Relaxed structures from a DFT study of interstitial Te inside the layer in free-standing monolayer 2H-MoTe2

They can include metastable forms and reference structures, such as a clean host or a free molecule. Learned potentials proposed many of the starting structures, and made any amorphous part.

A slab (Mo36Te73, charge -1, net moment 3 μB), relaxed in HSE06:
109
Lattice="21.0747 0 0 -10.5374 18.2512 0 0 0 20" pbc="T T F"
Te 9.248 17.029 7.69
Te -1.76 5.226 8.132
Te 15.796 5.28 8.12
Te 3.398 14.113 8.137
Te 1.581 17.14 8.123
Te 3.521 2.042 8.198
Te 7.029 2.039 8.214
Te 10.555 2.018 8.223
Te 17.586 2.285 8.22
Te 1.735 5.079 8.221
Te 5.261 5.074 8.219
Te 8.785 5.075 8.221
Te 12.312 5.064 8.218
Te 0.003 8.144 8.207
Te 3.499 8.098 8.202
Te 7.007 8.118 8.221
Te 10.534 8.114 8.218
Te -3.505 8.19 8.207
Te 14.04 8.151 8.207
Te 1.726 11.127 8.214
Te 5.206 11.127 8.173
Te 12.352 11.117 8.167
Te -5.251 11.164 8.21
Te -1.766 11.16 8.189
Te 8.778 11.155 8.233
Te 10.663 14.096 8.246
Te -6.951 14.154 8.182
Te -3.508 14.184 8.202
Te -0.058 14.152 8.211
Te 5.086 17.088 8.226
Te -8.643 17.184 8.209
Te -5.244 17.228 8.215
Te -1.798 17.231 8.206
Te -0.031 1.994 8.316
Te 14.151 1.971 8.299
Te 7.11 14.235 8.355
Mo 3.574 0.027 10.001
Mo 7.024 0.007 10
Mo 16.131 0.834 9.997
Mo 5.27 3.041 10
Mo 8.793 3.037 10
Mo 12.315 3.035 10
Mo 1.802 3.058 10.001
Mo -1.715 3.349 10
Mo 15.85 3.441 9.998
Mo -0.028 6.135 10
Mo 3.496 6.091 10
Mo 7.018 6.084 10
Mo 10.558 6.08 10
Mo 14.054 6.136 10
Mo -3.525 6.184 10
Mo 1.755 9.112 10
Mo 5.222 9.121 10
Mo 8.775 9.107 10
Mo 12.305 9.139 10
Mo -5.269 9.154 10
Mo -1.748 9.17 10
Mo 6.915 12.049 10.001
Mo 10.655 12.042 10.001
Mo -0.038 12.137 10
Mo 3.462 12.146 10
Mo -7.001 12.154 10.001
Mo -3.494 12.168 10
Mo 5.044 15.021 10
Mo -8.632 15.154 10.002
Mo -5.243 15.18 10.001
Mo -1.785 15.202 10
Mo 1.675 15.167 10
Mo 9.059 15.395 10.002
Te 7.924 17.787 9.998
Mo 3.204 18.017 9.998
Mo 10.606 18.046 10.003
Mo -0.044 18.219 10
Te 7.108 14.233 11.647
Te -0.03 1.997 11.687
Te 14.152 1.971 11.698
Te 3.521 2.043 11.804
Te 7.03 2.039 11.787
Te 10.556 2.018 11.777
Te 17.586 2.283 11.778
Te 1.736 5.08 11.78
Te 5.261 5.074 11.782
Te 8.785 5.075 11.779
Te 12.312 5.063 11.781
Te 0.003 8.144 11.793
Te 3.499 8.098 11.799
Te 7.007 8.118 11.779
Te 10.534 8.114 11.782
Te -3.505 8.19 11.793
Te 14.041 8.15 11.793
Te 1.726 11.127 11.787
Te 5.205 11.126 11.828
Te 12.352 11.116 11.834
Te -5.25 11.163 11.79
Te -1.766 11.16 11.812
Te 8.778 11.154 11.768
Te 10.664 14.096 11.758
Te -6.95 14.154 11.82
Te -3.507 14.184 11.799
Te -0.058 14.153 11.789
Te 5.087 17.09 11.772
Te -8.641 17.183 11.795
Te -5.243 17.228 11.786
Te -1.798 17.231 11.794
Te -1.76 5.226 11.868
Te 15.797 5.278 11.879
Te 3.398 14.114 11.863
Te 1.582 17.141 11.875
Te 9.244 17.031 12.31

A slab (Mo36Te73, charge -2, net moment 2 μB), relaxed in HSE06:
109
Lattice="21.0747 0 0 -10.5374 18.2512 0 0 0 20" pbc="T T F"
Te 9.257 16.967 7.73
Te -1.746 5.225 8.124
Te 15.816 5.295 8.117
Te 3.353 14.104 8.096
Te 1.546 17.125 8.109
Te 3.52 2.044 8.191
Te 7.031 2.037 8.214
Te 10.557 1.974 8.24
Te 17.581 2.282 8.24
Te 1.752 5.08 8.226
Te 5.281 5.085 8.229
Te 8.814 5.061 8.213
Te 12.36 5.063 8.239
Te 0.012 8.146 8.219
Te 3.527 8.126 8.199
Te 7.037 8.129 8.221
Te 10.553 8.099 8.219
Te -3.507 8.191 8.214
Te 14.051 8.179 8.181
Te 1.693 11.114 8.173
Te 8.822 11.133 8.161
Te 12.336 11.134 8.206
Te -5.256 11.168 8.2
Te -1.785 11.154 8.179
Te -0.077 14.142 8.243
Te 10.673 14.097 8.221
Te -6.952 14.154 8.167
Te -3.53 14.175 8.192
Te -8.647 17.177 8.22
Te -5.253 17.228 8.217
Te -1.836 17.206 8.18
Te -0.042 1.98 8.315
Te 14.175 1.957 8.294
Te 5.245 11.22 8.285
Te 7.056 14.275 8.334
Te 5.018 17.062 8.257
Mo 3.568 0.033 9.999
Mo 7.02 -0.001 9.998
Mo 16.112 0.824 9.999
Mo 1.803 3.043 9.999
Mo 5.267 3.037 9.998
Mo 8.788 3.032 9.998
Mo 12.319 3.015 9.998
Mo -1.705 3.358 9.999
Mo 15.842 3.467 9.998
Mo -0.017 6.128 9.998
Mo 3.509 6.113 9.998
Mo 7.062 6.089 9.998
Mo 10.569 6.074 9.998
Mo -3.501 6.177 9.998
Mo 14.123 6.211 9.998
Mo 1.774 9.134 9.998
Mo 5.26 9.116 9.998
Mo 8.809 9.142 9.998
Mo 12.318 9.129 9.998
Mo -5.285 9.173 9.997
Mo -1.756 9.178 9.998
Mo -0.055 12.087 9.998
Mo 7.161 12.121 9.999
Mo 10.581 12.086 9.999
Mo -6.986 12.177 9.998
Mo -3.509 12.166 9.997
Mo 3.319 12.187 9.998
Mo 4.961 14.961 9.999
Mo -8.633 15.127 9.999
Mo -5.263 15.172 9.998
Mo -1.842 15.205 9.998
Mo 1.691 15.176 9.998
Mo 9.032 15.281 10
Te 7.883 17.735 10.001
Mo 3.128 18.025 9.998
Mo 10.584 18.028 10
Mo -0.097 18.126 9.998
Te -0.041 1.981 11.683
Te 14.175 1.957 11.703
Te 5.244 11.219 11.712
Te 7.056 14.274 11.664
Te 5.017 17.062 11.74
Te 3.521 2.045 11.806
Te 7.031 2.037 11.782
Te 10.557 1.974 11.755
Te 17.581 2.283 11.757
Te 1.752 5.08 11.77
Te 5.282 5.085 11.767
Te 8.814 5.06 11.783
Te 12.36 5.063 11.756
Te 0.012 8.146 11.777
Te 3.527 8.126 11.798
Te 7.038 8.129 11.775
Te 10.553 8.099 11.776
Te -3.508 8.192 11.782
Te 14.051 8.179 11.814
Te 1.692 11.114 11.823
Te 8.823 11.132 11.836
Te 12.337 11.133 11.791
Te -5.255 11.168 11.795
Te -1.785 11.154 11.816
Te -0.078 14.142 11.752
Te 10.675 14.096 11.777
Te -6.95 14.154 11.83
Te -3.529 14.175 11.803
Te -8.645 17.176 11.778
Te -5.252 17.228 11.779
Te -1.836 17.206 11.815
Te -1.746 5.226 11.873
Te 15.815 5.295 11.879
Te 3.352 14.104 11.902
Te 1.545 17.125 11.887
Te 9.258 16.966 12.27

A slab (Mo36Te73, charge -2, net moment 2 μB), relaxed in HSE06:
109
Lattice="21.0747 0 0 -10.5374 18.2512 0 0 0 20" pbc="T T F"
Te 9.232 17.025 7.691
Te -1.751 5.23 8.125
Te 15.803 5.3 8.121
Te 3.393 14.091 8.13
Te 1.56 17.11 8.124
Te 3.518 2.036 8.197
Te 7.034 2.024 8.217
Te 10.566 1.969 8.245
Te 17.576 2.304 8.242
Te 1.739 5.073 8.224
Te 5.273 5.06 8.222
Te 8.809 5.054 8.224
Te 12.351 5.068 8.238
Te 0.004 8.142 8.207
Te 3.505 8.086 8.204
Te 7.019 8.103 8.226
Te 10.542 8.106 8.22
Te -3.508 8.194 8.221
Te 14.045 8.182 8.19
Te 1.721 11.115 8.214
Te 5.204 11.112 8.173
Te 12.344 11.122 8.171
Te -5.258 11.173 8.206
Te -1.774 11.155 8.187
Te 8.773 11.152 8.235
Te -0.07 14.14 8.224
Te 10.652 14.098 8.242
Te -6.966 14.155 8.18
Te -3.527 14.172 8.199
Te 5.057 17.075 8.247
Te -8.654 17.183 8.207
Te -5.257 17.221 8.219
Te -1.829 17.198 8.187
Te -0.04 1.989 8.317
Te 14.168 1.952 8.296
Te 7.099 14.229 8.354
Mo 3.561 0.023 10.001
Mo 16.119 0.832 10
Mo 1.799 3.049 10.001
Mo 5.27 3.026 10.001
Mo 8.793 3.017 10.001
Mo 12.329 3.022 10.001
Mo -1.707 3.366 10
Mo 15.822 3.466 10
Mo -0.025 6.137 10.001
Mo 3.505 6.079 10.001
Mo 7.035 6.067 10.001
Mo 10.568 6.08 10.001
Mo -3.507 6.175 10.001
Mo 14.109 6.21 10.001
Mo 1.757 9.102 10.001
Mo 5.229 9.108 10.001
Mo 8.783 9.104 10.001
Mo 12.309 9.143 10.001
Mo -5.286 9.178 10.001
Mo -1.743 9.174 10.001
Mo 6.907 12.042 10.001
Mo 10.647 12.05 10.001
Mo -0.048 12.118 10.001
Mo 3.457 12.128 10.001
Mo -7.007 12.159 10.001
Mo -3.504 12.164 10.001
Mo 5.027 14.993 10
Mo 1.685 15.142 10.001
Mo -8.647 15.155 10.001
Mo -5.259 15.169 10.001
Mo -1.821 15.192 10.001
Mo 9.049 15.394 10
Te 7.905 17.786 9.999
Mo 3.161 18.013 10
Mo 10.592 18.038 10
Mo -0.086 18.119 10.001
Mo -3.518 18.238 10.001
Te 7.099 14.229 11.646
Te -0.04 1.989 11.684
Te 14.168 1.952 11.705
Te 3.517 2.036 11.804
Te 7.034 2.024 11.785
Te 10.566 1.969 11.756
Te 17.576 2.303 11.759
Te 1.738 5.073 11.777
Te 5.273 5.06 11.779
Te 8.809 5.054 11.778
Te 12.351 5.068 11.763
Te 0.004 8.142 11.794
Te 3.505 8.086 11.797
Te 7.019 8.103 11.776
Te 10.542 8.106 11.782
Te -3.508 8.194 11.781
Te 14.045 8.182 11.812
Te 1.721 11.115 11.787
Te 5.204 11.112 11.829
Te 12.344 11.122 11.831
Te -5.258 11.172 11.796
Te -1.774 11.155 11.815
Te 8.773 11.152 11.766
Te -0.07 14.141 11.777
Te 10.652 14.098 11.759
Te -6.967 14.155 11.822
Te -3.527 14.172 11.803
Te 5.058 17.075 11.754
Te -8.654 17.183 11.794
Te -5.257 17.221 11.783
Te -1.829 17.198 11.815
Te -1.75 5.23 11.876
Te 15.803 5.3 11.881
Te 3.394 14.091 11.871
Te 1.561 17.11 11.878
Te 9.23 17.026 12.309

A slab (Mo36Te73, charge +2), relaxed in rev-vdW-DF2:
109
Lattice="21.2289 0 0 -10.6145 18.3848 0 0 0 20" pbc="T T F"
Te 9.281 17.112 7.713
Te -1.774 5.216 8.141
Te 15.895 5.309 8.08
Te 3.442 14.251 8.141
Te 1.582 17.287 8.08
Te 10.614 2.04 8.189
Te 3.553 2.052 8.159
Te 7.072 2.056 8.189
Te 17.686 2.283 8.176
Te 1.77 5.102 8.205
Te 5.308 5.111 8.188
Te 8.846 5.107 8.189
Te 12.386 5.109 8.189
Te -3.528 8.23 8.19
Te 0.018 8.187 8.187
Te 3.549 8.165 8.173
Te 7.073 8.169 8.187
Te 10.602 8.169 8.189
Te 14.129 8.212 8.181
Te -5.298 11.24 8.183
Te -1.771 11.237 8.169
Te 1.765 11.213 8.187
Te 5.313 11.237 8.205
Te 8.845 11.218 8.159
Te 12.402 11.22 8.179
Te 10.712 14.215 8.206
Te -7.015 14.264 8.154
Te -3.536 14.29 8.182
Te -0.046 14.262 8.19
Te 5.098 17.249 8.176
Te -8.724 17.322 8.205
Te -5.284 17.356 8.18
Te -1.815 17.364 8.181
Te -0.029 2.02 8.254
Te 14.221 2.005 8.28
Te 7.083 14.336 8.252
Mo 3.602 0.038 10
Mo 7.064 0.008 10
Mo 16.201 0.862 10.001
Mo 1.806 3.035 10
Mo 5.296 3.067 10
Mo 8.849 3.06 10
Mo 12.374 3.071 10
Mo -1.736 3.262 10
Mo 15.95 3.48 10.001
Mo -0.019 6.146 10
Mo 3.544 6.14 10
Mo 7.078 6.128 10
Mo 10.62 6.127 10
Mo -3.555 6.181 10
Mo 14.147 6.174 10
Mo -5.319 9.211 10
Mo -1.75 9.223 10
Mo 1.793 9.18 10
Mo 5.301 9.181 10
Mo 8.837 9.201 10
Mo 12.371 9.201 10
Mo -0.016 12.225 10
Mo 7.121 12.24 10
Mo 10.615 12.182 10
Mo -7.06 12.26 10
Mo -3.528 12.252 10
Mo 3.514 12.265 10
Mo 5.155 15.195 10
Mo -8.737 15.259 10
Mo -5.3 15.304 10
Mo -1.791 15.322 10
Mo 1.716 15.31 10
Mo 9.002 15.382 9.999
Te 7.92 17.898 10
Mo 3.193 18.155 10.001
Mo 10.641 18.219 10
Mo -0.041 18.367 10
Te -0.029 2.019 11.746
Te 14.22 2.005 11.721
Te 7.083 14.336 11.747
Te 10.614 2.04 11.812
Te 3.553 2.052 11.841
Te 7.072 2.056 11.812
Te 17.686 2.283 11.826
Te 1.77 5.102 11.795
Te 5.308 5.111 11.813
Te 8.846 5.107 11.811
Te 12.386 5.109 11.812
Te -3.528 8.231 11.811
Te 0.018 8.187 11.813
Te 3.549 8.166 11.827
Te 7.073 8.169 11.813
Te 10.602 8.169 11.811
Te 14.129 8.212 11.819
Te -5.298 11.24 11.818
Te -1.771 11.237 11.831
Te 1.765 11.213 11.813
Te 5.313 11.238 11.795
Te 8.845 11.218 11.841
Te 12.402 11.22 11.821
Te 10.711 14.216 11.794
Te -7.015 14.265 11.846
Te -3.537 14.29 11.818
Te -0.046 14.262 11.81
Te 5.098 17.249 11.825
Te -8.724 17.322 11.794
Te -5.285 17.356 11.82
Te -1.815 17.364 11.819
Te -1.774 5.216 11.86
Te 15.896 5.31 11.921
Te 3.442 14.251 11.859
Te 1.582 17.286 11.921
Te 9.281 17.112 12.287

A slab (Mo36Te73, charge +1, net moment 1 μB), relaxed in rev-vdW-DF2:
109
Lattice="21.2289 0 0 -10.6145 18.3848 0 0 0 20" pbc="T T F"
Te 9.292 17.107 7.698
Te -1.771 5.22 8.137
Te 15.9 5.313 8.085
Te 3.441 14.246 8.137
Te 1.579 17.28 8.086
Te 10.62 2.035 8.19
Te 3.549 2.05 8.167
Te 7.074 2.052 8.19
Te 17.691 2.286 8.182
Te 1.763 5.102 8.204
Te 5.307 5.11 8.188
Te 8.848 5.106 8.191
Te 12.393 5.107 8.191
Te -3.527 8.236 8.19
Te 0.015 8.191 8.184
Te 3.547 8.167 8.178
Te 7.074 8.171 8.189
Te 10.606 8.168 8.188
Te 14.134 8.217 8.18
Te -5.297 11.241 8.18
Te -1.774 11.239 8.167
Te 1.76 11.214 8.186
Te 5.309 11.245 8.203
Te 8.845 11.222 8.167
Te 12.405 11.22 8.18
Te 10.719 14.215 8.199
Te -7.013 14.263 8.154
Te -3.538 14.288 8.182
Te -0.05 14.259 8.188
Te 5.096 17.243 8.18
Te -8.72 17.316 8.202
Te -5.283 17.354 8.178
Te -1.818 17.358 8.179
Te -0.029 2.005 8.256
Te 14.227 2 8.278
Te 7.096 14.346 8.259
Mo 3.607 0.027 9.999
Mo 7.064 0.003 9.999
Mo 16.209 0.855 9.999
Mo 1.802 3.041 9.999
Mo 5.301 3.067 9.999
Mo 8.853 3.057 9.999
Mo 12.384 3.065 9.999
Mo -1.732 3.272 9.999
Mo 15.951 3.472 9.999
Mo 3.542 6.138 9.999
Mo 7.077 6.128 9.999
Mo 10.623 6.127 9.999
Mo -3.553 6.195 9.999
Mo -0.021 6.157 9.999
Mo 14.153 6.186 9.999
Mo -5.317 9.219 9.999
Mo -1.749 9.228 9.999
Mo 1.786 9.182 9.999
Mo 5.301 9.188 9.999
Mo 8.843 9.197 9.999
Mo 12.375 9.201 9.999
Mo -0.021 12.225 9.999
Mo 7.113 12.239 9.999
Mo 10.624 12.187 9.999
Mo -7.054 12.258 9.999
Mo -3.529 12.25 9.999
Mo 3.505 12.261 9.999
Mo 5.146 15.189 9.999
Mo -8.732 15.253 9.999
Mo -5.299 15.305 9.999
Mo -1.794 15.317 9.999
Mo 1.704 15.301 9.999
Mo 9.026 15.388 10
Te 7.928 17.892 10
Mo 3.199 18.157 9.999
Mo 10.646 18.199 10
Mo -0.05 18.358 9.999
Te -0.029 2.005 11.742
Te 14.227 2 11.72
Te 7.096 14.346 11.74
Te 10.62 2.035 11.807
Te 3.55 2.051 11.831
Te 7.075 2.053 11.808
Te 17.691 2.286 11.817
Te 1.763 5.102 11.793
Te 5.307 5.11 11.81
Te 8.848 5.106 11.806
Te 12.393 5.107 11.806
Te -3.527 8.236 11.807
Te 0.015 8.191 11.813
Te 3.547 8.167 11.82
Te 7.074 8.171 11.808
Te 10.606 8.168 11.809
Te 14.134 8.217 11.818
Te -5.296 11.241 11.818
Te -1.774 11.239 11.83
Te 1.76 11.214 11.811
Te 5.309 11.245 11.795
Te 8.845 11.222 11.831
Te 12.405 11.22 11.818
Te 10.719 14.214 11.8
Te -7.013 14.263 11.844
Te -3.538 14.288 11.815
Te -0.05 14.259 11.809
Te 5.096 17.243 11.818
Te -8.72 17.316 11.797
Te -5.283 17.354 11.82
Te -1.818 17.358 11.818
Te -1.771 5.22 11.861
Te 15.9 5.314 11.912
Te 3.441 14.246 11.861
Te 1.579 17.28 11.912
Te 9.292 17.107 12.302

A slab (Mo36Te73, net moment 2 μB), relaxed in rev-vdW-DF2:
109
Lattice="21.2289 0 0 -10.6145 18.3848 0 0 0 20" pbc="T T F"
Te 9.315 17.092 7.69
Te -1.769 5.249 8.105
Te 15.909 5.309 8.09
Te 3.416 14.229 8.105
Te 1.588 17.274 8.09
Te 10.629 2.03 8.196
Te 3.543 2.052 8.169
Te 7.078 2.053 8.191
Te 17.715 2.286 8.197
Te 1.75 5.108 8.205
Te 5.301 5.11 8.194
Te 8.85 5.104 8.193
Te 12.402 5.101 8.196
Te -3.53 8.239 8.193
Te 0.01 8.2 8.185
Te 3.541 8.169 8.179
Te 7.071 8.174 8.195
Te 10.607 8.165 8.19
Te 14.137 8.213 8.178
Te -5.294 11.239 8.179
Te -1.778 11.24 8.165
Te 1.749 11.212 8.186
Te 8.839 11.226 8.169
Te 12.408 11.214 8.184
Te 5.297 11.25 8.204
Te 10.739 14.203 8.194
Te -7 14.255 8.152
Te -3.535 14.286 8.18
Te -0.055 14.258 8.193
Te 5.109 17.221 8.198
Te -8.701 17.303 8.195
Te -5.276 17.353 8.184
Te -1.813 17.356 8.178
Te -0.045 1.988 8.291
Te 14.246 1.989 8.281
Te 7.102 14.365 8.291
Mo 3.61 0.026 9.999
Mo 7.074 0.003 9.999
Mo 16.234 0.842 10
Mo 1.805 3.053 9.999
Mo 5.302 3.061 9.999
Mo 8.856 3.056 9.999
Mo 12.399 3.056 9.999
Mo -1.731 3.359 9.999
Mo 15.959 3.465 9.999
Mo 3.531 6.142 9.999
Mo 7.079 6.127 9.999
Mo 10.627 6.123 9.999
Mo -3.543 6.2 9.999
Mo -0.036 6.171 9.999
Mo 14.162 6.188 9.999
Mo -5.32 9.222 9.999
Mo -1.753 9.236 9.999
Mo 1.78 9.186 9.999
Mo 5.292 9.192 9.999
Mo 8.845 9.198 9.999
Mo 12.379 9.192 9.999
Mo -0.03 12.222 9.999
Mo 7.103 12.229 9.999
Mo 10.627 12.182 9.999
Mo -7.046 12.254 9.999
Mo -3.529 12.251 9.999
Mo 3.484 12.266 9.999
Mo 5.072 15.141 9.999
Mo -8.711 15.242 9.999
Mo -5.29 15.297 9.999
Mo -1.8 15.317 9.999
Mo 1.705 15.289 9.999
Mo 9.075 15.388 9.999
Te 7.951 17.879 10
Mo 3.21 18.153 9.999
Mo 10.67 18.152 9.999
Mo -0.048 18.347 9.999
Te -0.045 1.988 11.708
Te 14.246 1.989 11.718
Te 7.102 14.365 11.708
Te 10.629 2.029 11.802
Te 3.543 2.052 11.83
Te 7.078 2.052 11.807
Te 17.715 2.287 11.802
Te 1.75 5.108 11.793
Te 5.301 5.11 11.804
Te 8.85 5.104 11.805
Te 12.402 5.101 11.802
Te -3.53 8.24 11.805
Te 0.01 8.2 11.813
Te 3.541 8.169 11.819
Te 7.071 8.174 11.803
Te 10.607 8.165 11.808
Te 14.137 8.213 11.82
Te -5.294 11.239 11.819
Te -1.778 11.24 11.833
Te 1.749 11.212 11.812
Te 8.839 11.226 11.83
Te 12.408 11.214 11.814
Te 5.297 11.25 11.794
Te 10.739 14.204 11.805
Te -7 14.255 11.846
Te -3.535 14.286 11.818
Te -0.055 14.258 11.805
Te 5.108 17.221 11.801
Te -8.701 17.303 11.804
Te -5.276 17.353 11.814
Te -1.813 17.356 11.82
Te -1.769 5.249 11.893
Te 15.908 5.309 11.908
Te 3.416 14.229 11.893
Te 1.587 17.274 11.908
Te 9.316 17.091 12.31

A slab (Mo36Te73, charge -1, net moment 1 μB), relaxed in rev-vdW-DF2:
109
Lattice="21.2289 0 0 -10.6145 18.3848 0 0 0 20" pbc="T T F"
Te 9.311 17.094 7.686
Te -1.758 5.25 8.095
Te 15.91 5.317 8.09
Te 3.42 14.219 8.094
Te 1.582 17.269 8.089
Te 7.082 2.048 8.193
Te 10.641 2.012 8.211
Te 3.541 2.052 8.17
Te 17.718 2.302 8.212
Te 1.744 5.109 8.211
Te 5.303 5.108 8.198
Te 8.86 5.098 8.194
Te 12.423 5.1 8.209
Te -3.532 8.237 8.207
Te 0.006 8.207 8.184
Te 3.54 8.17 8.179
Te 7.073 8.173 8.198
Te 10.612 8.163 8.193
Te 14.141 8.228 8.166
Te -5.294 11.245 8.178
Te -1.784 11.244 8.159
Te 1.741 11.212 8.184
Te 8.839 11.227 8.17
Te 12.409 11.216 8.186
Te 5.293 11.255 8.211
Te 10.738 14.204 8.195
Te -7.004 14.258 8.15
Te -3.54 14.283 8.178
Te -0.053 14.262 8.208
Te 5.096 17.211 8.212
Te -8.702 17.304 8.194
Te -1.824 17.345 8.165
Te -5.278 17.351 8.186
Te -0.048 1.981 8.292
Te 14.26 1.981 8.273
Te 7.105 14.371 8.292
Mo 3.61 0.024 9.999
Mo 16.237 0.84 9.999
Mo 1.802 3.047 9.999
Mo 12.425 3.043 9.999
Mo 5.303 3.057 9.999
Mo 8.859 3.053 9.999
Mo -1.719 3.372 9.999
Mo 15.94 3.468 9.999
Mo 3.532 6.144 9.999
Mo 7.086 6.123 9.999
Mo 10.631 6.122 9.999
Mo -3.527 6.181 9.999
Mo -0.047 6.186 9.999
Mo 14.186 6.228 9.999
Mo -5.333 9.235 9.999
Mo 1.778 9.188 9.999
Mo 5.29 9.189 9.999
Mo 8.849 9.199 9.999
Mo 12.388 9.194 9.999
Mo -1.75 9.25 9.999
Mo -0.04 12.211 9.999
Mo 7.108 12.237 9.999
Mo 10.63 12.182 9.999
Mo -7.046 12.26 9.999
Mo -3.529 12.252 9.999
Mo 3.465 12.269 9.999
Mo 5.066 15.123 9.999
Mo -8.711 15.243 9.999
Mo -5.295 15.292 9.999
Mo -1.82 15.323 9.999
Mo 1.732 15.285 9.999
Mo 9.078 15.391 9.999
Te 7.949 17.881 10
Mo 10.67 18.147 10
Mo 3.198 18.168 9.999
Mo -0.069 18.304 9.999
Mo -3.537 18.38 9.999
Te -0.048 1.981 11.706
Te 14.26 1.982 11.725
Te 7.106 14.371 11.707
Te 7.082 2.048 11.805
Te 10.641 2.012 11.787
Te 3.541 2.052 11.828
Te 17.718 2.302 11.786
Te 1.744 5.109 11.787
Te 5.303 5.108 11.8
Te 8.86 5.098 11.804
Te 12.423 5.1 11.789
Te -3.532 8.237 11.79
Te 0.006 8.207 11.814
Te 3.54 8.17 11.819
Te 7.073 8.173 11.8
Te 10.612 8.163 11.805
Te 14.141 8.228 11.832
Te -5.295 11.246 11.82
Te -1.784 11.244 11.839
Te 1.741 11.212 11.814
Te 8.839 11.227 11.828
Te 12.409 11.216 11.812
Te 5.293 11.255 11.787
Te 10.738 14.204 11.803
Te -7.004 14.257 11.847
Te -3.541 14.283 11.82
Te -0.053 14.262 11.79
Te 5.096 17.211 11.786
Te -8.701 17.304 11.804
Te -1.824 17.345 11.833
Te -5.278 17.351 11.811
Te -1.759 5.251 11.903
Te 15.91 5.317 11.908
Te 3.42 14.218 11.904
Te 1.582 17.269 11.909
Te 9.312 17.094 12.314

A slab (Mo36Te73, charge -2, net moment 2 μB), relaxed in rev-vdW-DF2:
109
Lattice="21.2289 0 0 -10.6145 18.3848 0 0 0 20" pbc="T T F"
Te 9.256 17.124 7.625
Te -1.751 5.241 8.099
Te 15.915 5.313 8.091
Te 3.434 14.217 8.099
Te 1.59 17.266 8.091
Te 7.084 2.044 8.197
Te 10.646 2.007 8.213
Te 3.542 2.05 8.181
Te 17.726 2.294 8.21
Te 1.75 5.123 8.193
Te 5.302 5.109 8.203
Te 8.862 5.096 8.198
Te 12.428 5.098 8.211
Te -3.529 8.234 8.212
Te 0.006 8.204 8.189
Te 3.538 8.17 8.181
Te 7.071 8.173 8.203
Te 10.616 8.162 8.196
Te 14.144 8.23 8.173
Te -1.782 11.244 8.158
Te 1.745 11.214 8.19
Te 5.282 11.241 8.192
Te 8.839 11.225 8.18
Te 12.409 11.22 8.179
Te -5.297 11.252 8.182
Te 10.72 14.205 8.185
Te -7.028 14.271 8.165
Te -3.547 14.282 8.183
Te -0.048 14.26 8.212
Te 5.112 17.209 8.21
Te -8.712 17.315 8.184
Te -5.282 17.348 8.179
Te -1.823 17.341 8.172
Te -0.023 1.958 8.318
Te 14.264 1.979 8.279
Te 7.137 14.357 8.318
Mo 3.624 0.014 10.001
Mo 16.247 0.836 10
Mo 8.865 3.049 10.001
Mo 12.426 3.041 10.001
Mo 1.824 3.096 10.001
Mo 5.31 3.059 10.001
Mo -1.721 3.362 10.001
Mo 15.948 3.466 10
Mo 3.523 6.148 10.001
Mo 7.086 6.121 10.001
Mo 10.636 6.119 10.001
Mo -3.523 6.175 10.001
Mo -0.034 6.177 10.001
Mo 14.193 6.225 10.001
Mo -5.329 9.239 10.001
Mo 1.778 9.187 10.001
Mo 5.281 9.194 10.001
Mo 8.851 9.19 10.001
Mo 12.388 9.202 10.001
Mo -1.749 9.253 10.001
Mo -3.526 12.249 10.001
Mo -0.041 12.21 10.001
Mo 7.074 12.188 10.001
Mo 10.643 12.171 10.001
Mo -7.056 12.254 10.001
Mo 3.481 12.262 10.001
Mo 5.076 15.132 10.001
Mo -8.751 15.264 10.001
Mo -5.295 15.304 10.001
Mo -1.819 15.317 10.001
Mo 1.739 15.284 10.001
Mo 9.119 15.445 10.001
Te 7.959 17.877 9.998
Mo 10.644 18.083 10.001
Mo 3.207 18.162 10
Mo -0.063 18.299 10.001
Mo -3.544 18.373 10.001
Te -0.023 1.958 11.684
Te 14.264 1.979 11.722
Te 7.137 14.357 11.683
Te 7.085 2.044 11.805
Te 10.646 2.007 11.789
Te 3.542 2.051 11.821
Te 17.726 2.293 11.79
Te 1.75 5.123 11.809
Te 5.302 5.109 11.799
Te 8.863 5.096 11.803
Te 12.428 5.098 11.79
Te -3.529 8.234 11.79
Te 0.006 8.204 11.812
Te 3.538 8.17 11.821
Te 7.071 8.173 11.799
Te 10.616 8.162 11.806
Te 14.144 8.229 11.829
Te -1.782 11.244 11.843
Te 1.745 11.214 11.812
Te 5.282 11.241 11.81
Te 8.839 11.225 11.822
Te 12.409 11.22 11.823
Te -5.297 11.252 11.819
Te 10.72 14.205 11.818
Te -7.028 14.271 11.837
Te -3.547 14.282 11.819
Te -0.048 14.26 11.79
Te 5.113 17.21 11.79
Te -8.712 17.315 11.819
Te -5.281 17.348 11.823
Te -1.823 17.341 11.83
Te -1.751 5.241 11.902
Te 15.915 5.313 11.91
Te 3.434 14.218 11.902
Te 1.591 17.266 11.91
Te 9.254 17.125 12.375
